Relaxed point defects in CaB2O4 (P63)

Each is one defect in a periodic cell, named by the atoms that it adds and removes. Nearby atoms may have rearranged, and its site needn't be the most stable one. Unless it was free, the lattice is the bulk crystal's, which may come from another functional.

One interstitial Ag atom (AgB32Ca16O64, charge +1), loosely relaxed in r2SCAN:
113
Lattice="8.894 0 0 4.447 7.7025 0 0 0 14.6158" pbc="T T T"
O 5.899 2.367 0.06
O 8.393 3.778 0.08
O 10.307 5.306 0.085
O 1.702 0.058 0.317
O 8.073 1.367 0.281
O 3.585 1.533 0.284
O 4.082 3.878 0.295
O 3.661 6.238 0.367
B 6.574 6.376 0.412
B 9.01 2.486 0.487
B 8.922 5.075 0.531
B 11.123 6.501 0.46
Ca 6.555 3.968 1.813
Ca 8.471 7.512 1.786
Ag 6.018 1.417 1.929
O 9.404 2.423 1.926
Ca 2.479 3.644 1.868
O 6.354 6.112 1.906
O 10.848 6.91 1.878
O 8.81 5.122 1.974
Ca 4.502 7.67 2.098
O 3.165 5.375 3.295
B 11.117 6.493 3.309
O 2.626 0.07 3.447
B 8.957 2.52 3.354
B 8.902 5.118 3.404
B 6.57 6.401 3.398
O 7.485 2.345 3.458
O 3.032 2.39 3.842
O 4.974 3.862 3.758
O 9.312 3.822 3.922
O 9.835 6.13 3.923
O 5.291 1.403 3.976
O 7.549 5.455 3.959
O 5.294 6.29 4.026
O 11.697 7.656 4.01
O 9.657 1.471 4.073
B 4.347 5.17 4.171
B 2.198 1.223 4.256
B 6.764 1.309 4.321
B 4.426 2.587 4.336
Ca 6.833 3.961 5.541
Ca 10.881 3.969 5.547
Ca 8.857 7.385 5.545
O 2.431 0.789 5.635
O 3.868 5.22 5.562
O 7.064 1.693 5.662
O 4.458 2.677 5.739
Ca 0.017 0.001 5.822
O 10.085 2.328 6.949
O 5.826 5.532 6.915
B 2.179 1.246 7.02
B 6.728 1.284 7.049
B 4.389 5.221 6.973
O 10.639 7.62 7.001
B 4.439 2.613 7.137
O 8.295 3.824 7.432
O 10.278 5.293 7.414
O 8.031 6.277 7.455
O 1.656 0.094 7.738
O 3.412 1.702 7.679
O 5.743 2.175 7.682
O 4.166 3.957 7.685
O 3.648 6.267 7.66
O 7.989 1.38 7.755
B 8.926 2.512 7.84
B 6.586 6.413 7.833
B 11.1 6.482 7.826
B 8.871 5.122 7.928
Ca 4.454 0.292 9.128
Ca 2.449 3.724 9.134
O 9.461 2.5 9.208
Ca 6.45 3.722 9.165
O 6.303 5.973 9.211
O 10.885 6.883 9.227
O 8.891 5.098 9.339
Ca 13.32 7.675 9.429
O 7.503 2.168 10.504
O 2.675 0.062 10.596
B 8.94 2.48 10.585
O 3.223 5.333 10.594
B 6.606 6.39 10.605
B 11.141 6.438 10.614
B 8.887 5.095 10.736
O 3.047 2.381 10.997
O 5.306 1.408 11.074
O 5.036 3.86 11.078
O 9.676 1.431 11.294
O 9.159 3.75 11.301
O 7.577 5.512 11.276
O 9.912 6.003 11.302
O 5.341 6.289 11.332
O 11.685 7.591 11.316
B 2.224 1.199 11.416
B 6.767 1.274 11.393
B 4.445 2.559 11.522
B 4.403 5.168 11.456
Ca 8.897 7.428 12.732
O 2.436 0.777 12.836
O 7.119 1.705 12.758
Ca 6.92 3.974 12.791
Ca 10.909 3.958 12.751
O 4.334 2.583 12.928
O 3.896 5.228 12.861
Ca 4.478 7.671 13.007
B 6.822 1.316 14.108
B 2.277 1.211 14.23
O 10.705 7.654 14.212
O 1.364 2.355 14.325
B 4.462 2.582 14.31
B 4.353 5.169 14.261
O 5.813 5.406 14.292
O 8.013 6.172 14.603

One interstitial Ag atom (AgB32Ca16O64, charge +3), loosely relaxed in r2SCAN:
113
Lattice="8.894 0 0 4.447 7.7025 0 0 0 14.6158" pbc="T T T"
O 10.273 5.346 0.004
O 3.526 1.618 0.133
O 8.324 3.846 0.103
O 8.053 6.312 0.187
O 8.074 1.407 0.341
O 5.822 2.217 0.339
O 4.203 3.945 0.346
O 3.674 6.257 0.296
O 1.715 0.169 0.409
B 8.972 2.549 0.432
B 11.145 6.479 0.414
B 6.63 6.383 0.523
B 8.88 5.142 0.586
Ca 4.849 0.294 1.687
Ca 11.267 4.136 1.744
O 9.507 2.537 1.874
Ca 6.469 3.73 1.904
O 6.268 6.046 1.898
O 10.997 6.732 1.929
Ag 2.414 1.314 1.971
O 8.987 5.09 2.006
Ca 13.154 7.597 2.14
O 7.55 2.117 3.207
B 8.956 2.464 3.324
B 6.573 6.29 3.335
B 8.879 5.058 3.415
B 11.114 6.4 3.433
O 3.171 5.288 3.451
O 7.206 7.65 3.516
O 5.329 1.419 3.729
O 3.013 2.294 3.753
O 5.015 3.827 3.821
O 7.515 5.339 3.874
O 9.671 1.358 3.999
O 9.216 3.724 3.985
O 9.831 6.024 4.02
O 5.32 6.25 4.04
O 11.657 7.573 4.059
B 6.771 1.275 4.156
B 4.524 2.527 4.265
B 4.393 5.129 4.253
B 2.165 1.12 4.351
O 7.036 1.717 5.511
Ca 6.927 3.985 5.598
Ca 10.846 4.049 5.571
O 3.923 5.177 5.626
Ca 8.933 7.474 5.569
O 2.377 0.734 5.663
O 4.355 2.444 5.653
Ca 4.419 7.626 5.847
B 6.778 1.292 6.937
O 10.765 7.601 6.938
O 10.195 2.367 7.025
B 4.419 5.163 7.02
O 5.855 5.459 6.985
B 2.196 1.212 7.074
B 4.447 2.533 7.086
O 8.358 3.846 7.428
O 8.047 6.282 7.419
O 5.796 2.188 7.544
O 10.311 5.312 7.472
O 8.045 1.414 7.638
O 4.148 3.86 7.63
O 3.484 1.586 7.67
O 3.695 6.203 7.736
O 1.64 0.067 7.751
B 8.963 2.54 7.832
B 6.603 6.394 7.849
B 11.156 6.489 7.848
B 8.894 5.153 7.931
Ca 2.473 3.681 9.136
Ca 6.437 3.7 9.112
Ca 4.436 0.2 9.177
O 9.408 2.518 9.24
O 6.358 5.96 9.23
O 10.928 6.953 9.231
O 8.851 5.173 9.347
Ca 8.869 0.032 9.424
O 2.577 0.143 10.542
O 7.442 2.196 10.576
B 8.879 2.521 10.618
O 3.178 5.334 10.609
B 6.579 6.438 10.599
B 11.137 6.47 10.612
B 8.848 5.151 10.741
O 5.005 3.864 11.015
O 5.255 1.396 11.111
O 3.017 2.426 11.153
O 9.631 1.495 11.34
O 9.068 3.805 11.308
O 7.579 5.641 11.328
O 9.902 6.036 11.291
O 5.295 6.318 11.286
B 2.169 1.227 11.416
B 4.39 5.175 11.424
O 11.654 7.61 11.363
B 6.712 1.285 11.463
B 4.457 2.576 11.555
Ca 6.902 3.989 12.734
Ca 10.849 4.088 12.664
O 2.381 0.719 12.822
O 3.934 5.195 12.845
Ca 8.892 7.394 12.771
O 7.034 1.709 12.865
O 4.582 2.683 12.973
Ca 13.305 7.686 12.982
B 2.212 1.296 14.092
O 10.186 2.408 14.191
B 4.43 5.216 14.217
O 5.866 5.584 14.207
B 6.79 1.339 14.252
O 10.673 7.662 14.331
B 4.545 2.658 14.353

One interstitial Ag atom (AgB32Ca16O64, charge -1), loosely relaxed in r2SCAN:
113
Lattice="8.894 0 0 4.447 7.7025 0 0 0 14.6158" pbc="T T T"
O 3.67 1.349 0.019
O 8.529 3.759 0.002
O 3.893 3.843 0.084
O 10.343 5.358 0.064
O 8.056 1.405 0.335
O 3.696 6.242 0.321
O 6.161 7.676 0.292
B 9.074 2.44 0.479
B 8.979 5.067 0.506
B 6.575 6.291 0.457
B 11.171 6.54 0.495
Ca 6.831 3.732 1.685
Ca 8.721 7.526 1.702
O 9.445 2.432 1.922
Ca 2.496 3.72 1.886
O 6.384 5.993 1.913
O 10.971 6.908 1.913
O 8.92 5.072 1.961
Ca 4.469 7.67 2.108
Ag 4.805 2.272 2.274
B 11.185 6.489 3.332
O 2.705 0.072 3.395
O 7.495 2.251 3.414
B 8.961 2.462 3.359
B 8.94 5.09 3.395
O 3.254 5.358 3.373
B 6.624 6.395 3.355
O 9.904 6.062 3.926
O 9.684 1.409 4.048
O 2.98 2.428 3.96
O 9.276 3.775 3.955
O 7.618 5.474 3.953
O 5.077 3.917 4.146
O 5.364 6.32 4.057
O 11.699 7.634 4.072
B 2.24 1.207 4.255
B 4.42 5.211 4.3
B 6.807 1.31 4.358
O 5.337 1.442 4.488
B 4.41 2.629 4.572
Ca 6.994 3.947 5.517
Ca 10.908 4.015 5.523
Ca 8.886 7.305 5.52
O 2.458 0.723 5.664
O 7.337 1.689 5.68
O 3.859 5.365 5.67
Ca 4.538 7.699 5.816
O 4.017 2.813 5.896
O 5.884 5.532 6.91
B 2.221 1.232 7.048
B 6.808 1.307 6.998
O 10.112 2.306 6.955
B 4.434 5.263 7.037
O 10.713 7.645 6.979
B 4.4 2.663 7.203
O 10.338 5.325 7.427
O 5.774 2.236 7.498
O 8.367 3.85 7.452
O 8.086 6.284 7.474
O 1.701 0.077 7.773
O 3.42 1.721 7.807
O 4.263 4.009 7.824
O 3.715 6.309 7.755
B 6.634 6.393 7.838
B 11.158 6.53 7.838
O 7.981 1.437 7.852
B 8.969 2.523 7.862
B 8.936 5.141 7.951
Ca 2.473 3.743 9.141
Ca 6.45 3.67 9.11
Ca 4.454 0.27 9.161
O 9.504 2.526 9.223
O 6.364 5.903 9.195
O 10.892 6.937 9.22
O 8.969 5.121 9.359
Ca 0.045 0 9.451
O 2.64 0.036 10.507
O 7.538 2.252 10.548
B 8.984 2.523 10.6
O 3.22 5.358 10.553
B 6.628 6.355 10.578
B 11.162 6.475 10.597
B 8.937 5.128 10.76
O 3.068 2.318 10.887
O 5.03 3.863 11.003
O 5.362 1.414 11.054
O 9.687 1.448 11.281
O 9.25 3.787 11.316
O 7.61 5.515 11.282
O 9.93 6.079 11.305
O 5.359 6.28 11.279
O 11.749 7.617 11.271
B 2.227 1.158 11.359
B 6.824 1.293 11.404
B 4.447 2.552 11.445
B 4.407 5.177 11.406
O 2.397 0.667 12.744
O 7.211 1.652 12.764
O 4.237 2.603 12.809
Ca 6.952 3.932 12.786
Ca 10.985 3.911 12.833
O 3.91 5.283 12.79
Ca 8.921 7.456 12.811
Ca 4.489 7.667 13.018
B 2.314 1.098 14.167
B 6.807 1.361 14.163
B 4.463 2.553 14.204
B 4.342 5.136 14.209
O 1.409 2.246 14.307
O 5.807 5.315 14.304
O 10.698 7.7 14.288
O 5.909 2.467 14.476
O 8.019 6.103 14.603

One interstitial Ag atom (AgB32Ca16O64, atomic moments summing to 0.7 μB), loosely relaxed in r2SCAN:
113
Lattice="8.894 0 0 4.447 7.7025 0 0 0 14.6158" pbc="T T T"
O 5.917 2.415 0.047
O 8.504 3.768 0.013
O 8.03 6.133 0.004
O 3.667 1.385 0.095
O 3.925 3.832 0.111
O 10.344 5.352 0.064
O 8.091 1.384 0.305
O 3.698 6.226 0.343
O 6.161 7.695 0.312
B 9.073 2.447 0.472
B 8.972 5.079 0.494
B 6.581 6.312 0.46
B 11.176 6.54 0.493
Ca 2.384 3.818 1.848
Ca 6.881 3.789 1.756
Ca 8.74 7.501 1.753
O 9.437 2.439 1.921
O 6.392 6.002 1.915
O 10.97 6.927 1.919
O 8.94 5.076 1.966
Ca 4.478 7.671 2.106
Ag 4.74 2.344 2.175
B 11.192 6.487 3.338
O 2.701 0.072 3.388
O 7.494 2.221 3.372
B 8.961 2.457 3.351
B 8.945 5.089 3.412
O 3.256 5.357 3.351
B 6.622 6.396 3.355
O 3.016 2.42 3.921
O 7.615 5.465 3.944
O 9.907 6.062 3.932
O 9.687 1.416 4.048
O 9.271 3.77 3.959
O 5.075 3.882 4.039
O 5.368 6.305 4.058
O 11.71 7.623 4.079
B 2.24 1.202 4.248
O 5.305 1.396 4.227
B 6.785 1.295 4.31
B 4.423 5.193 4.268
B 4.427 2.599 4.521
Ca 6.97 3.984 5.544
Ca 10.924 3.978 5.538
Ca 8.891 7.321 5.526
O 2.461 0.741 5.646
O 3.881 5.303 5.641
O 7.195 1.72 5.653
Ca 0.054 0.004 5.825
O 4.175 2.731 5.867
O 10.112 2.309 6.948
O 5.876 5.512 6.93
B 2.213 1.23 7.038
B 6.779 1.298 7.01
B 4.431 5.238 7.027
O 10.709 7.627 6.965
B 4.422 2.628 7.217
O 10.332 5.309 7.424
O 8.355 3.837 7.456
O 8.075 6.273 7.454
O 5.765 2.185 7.607
O 1.688 0.073 7.749
O 3.707 6.288 7.727
O 8.001 1.409 7.793
O 3.408 1.709 7.787
O 4.233 3.982 7.793
B 6.627 6.395 7.838
B 11.154 6.511 7.831
B 8.965 2.516 7.853
B 8.928 5.133 7.944
Ca 4.456 0.248 9.143
Ca 6.452 3.698 9.139
O 9.494 2.504 9.221
Ca 2.465 3.736 9.161
O 6.361 5.939 9.207
O 10.906 6.932 9.215
O 8.954 5.131 9.352
Ca 4.483 7.701 9.443
O 2.656 0.064 10.545
O 7.538 2.257 10.562
B 8.981 2.522 10.605
O 3.223 5.367 10.568
B 6.631 6.38 10.594
B 11.161 6.481 10.599
B 8.931 5.134 10.754
O 5.352 1.426 10.989
O 3.058 2.366 10.985
O 5.027 3.875 11.012
O 9.687 1.457 11.308
O 9.249 3.794 11.304
O 7.608 5.522 11.285
O 9.926 6.082 11.299
O 5.36 6.294 11.3
O 11.734 7.628 11.284
B 2.229 1.179 11.399
B 6.799 1.301 11.397
B 4.41 5.186 11.415
B 4.474 2.554 11.451
O 2.417 0.701 12.788
O 7.116 1.679 12.783
O 4.436 2.539 12.842
Ca 6.923 3.949 12.778
Ca 10.971 3.925 12.802
O 3.917 5.261 12.81
Ca 8.941 7.486 12.786
Ca 4.478 7.676 13.014
B 2.312 1.121 14.2
B 6.812 1.349 14.19
B 4.492 2.546 14.229
B 4.357 5.14 14.22
O 1.422 2.283 14.327
O 5.819 5.328 14.313
O 10.709 7.686 14.294

One interstitial Ag atom (AgB32Ca16O64, charge +2, atomic moments summing to 0.9 μB), loosely relaxed in r2SCAN:
113
Lattice="8.894 0 0 4.447 7.7025 0 0 0 14.6158" pbc="T T T"
O 10.269 5.338 0.008
O 3.542 1.532 0.102
O 8.328 3.835 0.093
O 8.034 6.289 0.16
O 1.669 0.108 0.345
O 5.803 2.207 0.336
O 4.124 3.893 0.328
O 3.67 6.231 0.304
O 8.06 1.4 0.352
B 8.967 2.536 0.439
B 11.142 6.474 0.422
B 6.605 6.372 0.511
B 8.869 5.135 0.576
Ca 4.806 0.255 1.715
Ca 11.242 4.146 1.774
Ag 2.406 1.355 1.947
O 9.477 2.548 1.875
Ca 6.444 3.741 1.888
O 6.275 6.056 1.912
O 10.995 6.751 1.929
O 8.972 5.114 2.001
Ca 13.174 7.593 2.136
O 7.539 2.15 3.233
B 8.954 2.475 3.319
B 6.592 6.32 3.349
B 8.877 5.071 3.415
O 3.186 5.314 3.446
B 11.122 6.42 3.427
O 7.225 7.67 3.519
O 5.321 1.429 3.743
O 3.021 2.341 3.811
O 5.018 3.841 3.829
O 7.523 5.349 3.887
O 9.682 1.375 3.995
O 9.234 3.74 3.974
O 9.838 6.041 4.013
O 5.333 6.267 4.056
O 11.661 7.591 4.06
B 6.763 1.291 4.165
B 2.194 1.145 4.339
B 4.498 2.541 4.285
B 4.405 5.143 4.253
O 7.036 1.722 5.529
Ca 6.913 3.986 5.586
Ca 10.861 4.037 5.559
O 3.923 5.182 5.627
Ca 8.929 7.482 5.555
O 2.39 0.752 5.667
O 4.406 2.467 5.684
Ca 4.436 7.644 5.839
O 10.762 7.603 6.938
B 6.779 1.292 6.952
O 10.193 2.379 7.024
B 4.428 5.176 7.019
O 5.861 5.486 6.964
B 2.202 1.227 7.069
B 4.468 2.543 7.103
O 8.351 3.851 7.428
O 8.053 6.293 7.427
O 10.314 5.313 7.457
O 8.054 1.411 7.644
O 5.802 2.172 7.592
O 4.178 3.878 7.649
O 3.481 1.61 7.684
O 3.698 6.215 7.731
O 1.648 0.082 7.752
B 8.965 2.546 7.834
B 6.606 6.406 7.846
B 11.155 6.49 7.843
B 8.898 5.156 7.932
Ca 2.473 3.684 9.132
Ca 6.445 3.71 9.128
Ca 4.444 0.214 9.175
O 9.407 2.522 9.239
O 6.343 5.961 9.217
O 10.929 6.951 9.227
O 8.872 5.168 9.345
Ca 8.877 0.03 9.427
O 2.576 0.133 10.522
O 7.448 2.213 10.591
B 8.888 2.525 10.621
O 3.173 5.336 10.607
B 6.577 6.43 10.59
B 11.137 6.471 10.614
B 8.857 5.155 10.739
O 5.003 3.865 11.003
O 5.267 1.396 11.101
O 3.022 2.417 11.119
O 9.633 1.493 11.334
O 9.097 3.81 11.307
O 7.572 5.62 11.313
O 9.895 6.056 11.292
O 5.298 6.312 11.288
B 2.174 1.219 11.403
B 4.389 5.171 11.418
O 11.668 7.614 11.353
B 6.72 1.285 11.464
B 4.458 2.575 11.545
Ca 6.888 3.976 12.73
Ca 10.863 4.053 12.682
O 2.385 0.705 12.789
O 3.93 5.193 12.843
Ca 8.894 7.407 12.781
O 7.035 1.699 12.871
O 4.581 2.676 12.957
Ca 13.313 7.678 12.99
B 2.21 1.235 14.086
O 10.186 2.367 14.198
B 4.41 5.173 14.225
B 6.78 1.331 14.26
B 4.51 2.607 14.336
O 5.854 5.479 14.254
O 10.672 7.651 14.33
